Relaxed structures from a DFT study of Si(CH3)2(OH) adsorbed on W(110)

They can include metastable forms and reference structures, such as a clean host or a free molecule. Learned potentials proposed many of the starting structures, and made any amorphous part.

A slab (C2H7OSiW64), relaxed in rev-vdW-DF2 with the first 32 atoms held:
75
Lattice="10.9878 0 0 -3.6626 10.3594 0 0 0 25" pbc="T T F"
W 0 0 6
W 2.747 0 6
W 5.494 0 6
W 8.241 0 6
W -0.916 2.59 6
W 1.831 2.59 6
W 4.578 2.59 6
W 7.325 2.59 6
W -1.831 5.18 6
W 0.916 5.18 6
W 3.663 5.18 6
W 6.41 5.18 6
W -2.747 7.769 6
W 0 7.769 6
W 2.747 7.769 6
W 5.494 7.769 6
W 0.916 1.295 8.243
W 3.663 1.295 8.243
W 6.41 1.295 8.243
W 9.156 1.295 8.243
W 0 3.885 8.243
W 2.747 3.885 8.243
W 5.494 3.885 8.243
W 8.241 3.885 8.243
W -0.916 6.475 8.243
W 1.831 6.475 8.243
W 4.578 6.475 8.243
W 7.325 6.475 8.243
W -1.831 9.064 8.243
W 0.916 9.064 8.243
W 3.663 9.064 8.243
W 6.41 9.064 8.243
W 2.751 0 10.488
W 8.249 0.007 10.484
W -0.916 2.595 10.49
W 1.829 2.588 10.494
W 4.579 2.587 10.487
W 7.324 2.592 10.482
W -1.832 5.18 10.483
W 0.912 5.177 10.489
W 3.663 5.176 10.485
W 6.398 5.187 10.492
W 0.002 7.769 10.48
W 2.749 7.755 10.485
W 5.487 7.775 10.504
W 8.236 7.776 10.488
W 1.836 10.356 10.485
W 7.325 10.357 10.494
W 9.15 1.314 12.646
W 5.492 3.869 12.645
W 1.818 6.474 12.637
W 7.348 6.464 12.625
W -1.812 9.069 12.637
W 0.922 1.301 12.657
W 3.666 1.293 12.659
W 6.415 1.295 12.658
W -0.004 3.886 12.66
W 2.742 3.871 12.653
W 8.236 3.885 12.661
W -0.915 6.478 12.654
W 0.931 9.064 12.655
W 3.668 9.082 12.674
W 6.424 9.075 12.74
W 4.577 6.449 12.754
H 7.301 9.09 14.792
Si 4.711 8.392 14.917
O 4.668 6.626 14.974
H 5.423 6.136 15.349
C 6.464 8.868 15.51
H 6.871 8.055 16.134
H 6.372 9.785 16.113
H 2.568 8.477 16.179
C 3.574 8.889 16.336
H 3.494 9.985 16.394
H 3.977 8.508 17.289

A slab (C2H7OSiW64), relaxed in rev-vdW-DF2 with the first 32 atoms held:
75
Lattice="10.9878 0 0 -3.6626 10.3594 0 0 0 25" pbc="T T F"
W 0 0 6
W 2.747 0 6
W 5.494 0 6
W 8.241 0 6
W -0.916 2.59 6
W 1.831 2.59 6
W 4.578 2.59 6
W 7.325 2.59 6
W -1.831 5.18 6
W 0.916 5.18 6
W 3.663 5.18 6
W 6.41 5.18 6
W -2.747 7.769 6
W 0 7.769 6
W 2.747 7.769 6
W 5.494 7.769 6
W 0.916 1.295 8.243
W 3.663 1.295 8.243
W 6.41 1.295 8.243
W 9.156 1.295 8.243
W 0 3.885 8.243
W 2.747 3.885 8.243
W 5.494 3.885 8.243
W 8.241 3.885 8.243
W -0.916 6.475 8.243
W 1.831 6.475 8.243
W 4.578 6.475 8.243
W 7.325 6.475 8.243
W -1.831 9.064 8.243
W 0.916 9.064 8.243
W 3.663 9.064 8.243
W 6.41 9.064 8.243
W 2.75 -0.001 10.486
W 10.98 0.003 10.498
W -0.916 2.592 10.486
W 1.836 2.588 10.49
W 4.581 2.588 10.49
W 7.329 2.585 10.489
W -1.831 5.184 10.482
W 0.912 5.173 10.493
W 3.665 5.179 10.49
W 6.409 5.178 10.483
W -0.004 7.77 10.485
W 2.733 7.758 10.465
W 5.489 7.77 10.494
W 8.229 7.779 10.492
W 1.833 10.358 10.489
W 4.594 10.355 10.499
W 0.946 1.306 12.639
W 0.006 3.894 12.643
W 8.232 3.905 12.637
W 1.843 6.496 12.646
W 7.323 6.45 12.644
W -1.812 9.069 12.648
W 3.669 1.301 12.663
W 6.389 1.297 12.659
W 9.174 1.32 12.718
W 2.753 3.892 12.665
W 5.495 3.881 12.665
W -0.916 6.48 12.655
W 4.585 6.462 12.658
W 0.919 9.076 12.659
W 3.641 9.057 12.665
W 6.439 9.032 12.756
H 9.384 2.128 14.736
Si 4.831 9.927 14.814
O 6.407 9.113 14.999
H 6.343 8.188 15.308
C 8.992 1.312 15.409
H 8.124 1.767 15.909
H 9.813 1.151 16.126
H 3.621 8.157 16.119
C 3.815 9.231 16.25
H 2.844 9.744 16.304
H 4.362 9.396 17.194

A slab (C2H7OSiW64), relaxed in rev-vdW-DF2 with the first 32 atoms held:
75
Lattice="10.9878 0 0 -3.6626 10.3594 0 0 0 25" pbc="T T F"
W 0 0 6
W 2.747 0 6
W 5.494 0 6
W 8.241 0 6
W -0.916 2.59 6
W 1.831 2.59 6
W 4.578 2.59 6
W 7.325 2.59 6
W -1.831 5.18 6
W 0.916 5.18 6
W 3.663 5.18 6
W 6.41 5.18 6
W -2.747 7.769 6
W 0 7.769 6
W 2.747 7.769 6
W 5.494 7.769 6
W 0.916 1.295 8.243
W 3.663 1.295 8.243
W 6.41 1.295 8.243
W 9.156 1.295 8.243
W 0 3.885 8.243
W 2.747 3.885 8.243
W 5.494 3.885 8.243
W 8.241 3.885 8.243
W -0.916 6.475 8.243
W 1.831 6.475 8.243
W 4.578 6.475 8.243
W 7.325 6.475 8.243
W -1.831 9.064 8.243
W 0.916 9.064 8.243
W 3.663 9.064 8.243
W 6.41 9.064 8.243
W 0.001 -0.001 10.48
W 5.487 0.006 10.504
W 8.236 0.007 10.488
W -0.912 2.59 10.488
W 1.836 2.587 10.485
W 4.587 2.597 10.483
W 7.325 2.588 10.494
W 0.916 5.177 10.487
W 3.662 5.182 10.482
W 6.409 5.185 10.49
W 9.155 5.178 10.494
W 0.001 7.766 10.486
W 2.736 7.777 10.492
W 5.493 7.77 10.483
W 8.237 7.767 10.489
W -0.914 10.345 10.485
W 9.176 1.3 12.637
W 5.487 3.904 12.645
W 1.829 6.459 12.645
W -1.845 9.064 12.637
W 3.686 9.054 12.625
W 0.93 1.295 12.655
W 3.667 1.312 12.673
W 6.425 1.305 12.74
W 0.003 3.883 12.659
W 2.752 3.885 12.658
W 8.248 3.891 12.657
W -0.92 6.462 12.653
W 4.573 6.475 12.661
W 7.321 6.476 12.66
W 6.411 9.068 12.655
W 0.915 9.04 12.755
H 7.299 1.32 14.795
Si 4.708 0.625 14.916
O 1.008 9.218 14.976
H 1.764 8.73 15.352
C 6.458 1.109 15.512
H 6.861 0.301 16.147
H 6.363 2.031 16.105
H 2.562 0.721 16.175
C 3.57 1.128 16.333
H 3.496 2.224 16.387
H 3.968 0.747 17.287

A slab (C2H7OSiW64), relaxed in rev-vdW-DF2 with the first 32 atoms held:
75
Lattice="10.9878 0 0 -3.6626 10.3594 0 0 0 25" pbc="T T F"
W 0 0 6
W 2.747 0 6
W 5.494 0 6
W 8.241 0 6
W -0.916 2.59 6
W 1.831 2.59 6
W 4.578 2.59 6
W 7.325 2.59 6
W -1.831 5.18 6
W 0.916 5.18 6
W 3.663 5.18 6
W 6.41 5.18 6
W -2.747 7.769 6
W 0 7.769 6
W 2.747 7.769 6
W 5.494 7.769 6
W 0.916 1.295 8.243
W 3.663 1.295 8.243
W 6.41 1.295 8.243
W 9.156 1.295 8.243
W 0 3.885 8.243
W 2.747 3.885 8.243
W 5.494 3.885 8.243
W 8.241 3.885 8.243
W -0.916 6.475 8.243
W 1.831 6.475 8.243
W 4.578 6.475 8.243
W 7.325 6.475 8.243
W -1.831 9.064 8.243
W 0.916 9.064 8.243
W 3.663 9.064 8.243
W 6.41 9.064 8.243
W 2.747 0 10.482
W 10.977 0.008 10.492
W 1.825 2.596 10.492
W 4.579 2.589 10.48
W 7.328 2.575 10.482
W 10.066 2.596 10.503
W -1.822 5.187 10.482
W 0.914 5.177 10.494
W 3.666 5.179 10.489
W 6.412 5.177 10.485
W -2.748 7.772 10.48
W 0.001 7.774 10.489
W 2.745 7.767 10.493
W 5.494 7.769 10.49
W 1.828 10.356 10.489
W 4.579 10.356 10.486
W 0.939 1.285 12.627
W 6.399 1.292 12.635
W 2.769 3.893 12.639
W -0.921 6.494 12.644
W 6.406 9.044 12.644
W 3.666 1.299 12.654
W 0.013 3.895 12.748
W 5.51 3.883 12.657
W 8.244 3.908 12.666
W 1.838 6.482 12.657
W 4.579 6.472 12.663
W 7.329 6.474 12.657
W 3.655 9.05 12.658
W -1.836 9.065 12.655
W 0.912 9.068 12.661
W 9.16 1.269 12.752
H 0.889 3.932 14.786
Si 9.291 3.197 14.897
O 9.369 1.421 14.955
H 8.625 0.967 15.396
C 0.045 3.693 15.493
H 0.437 2.86 16.099
H -0.055 4.601 16.108
H 7.141 3.207 16.171
C 8.147 3.618 16.338
H 8.05 4.71 16.43
H 8.557 3.219 17.281
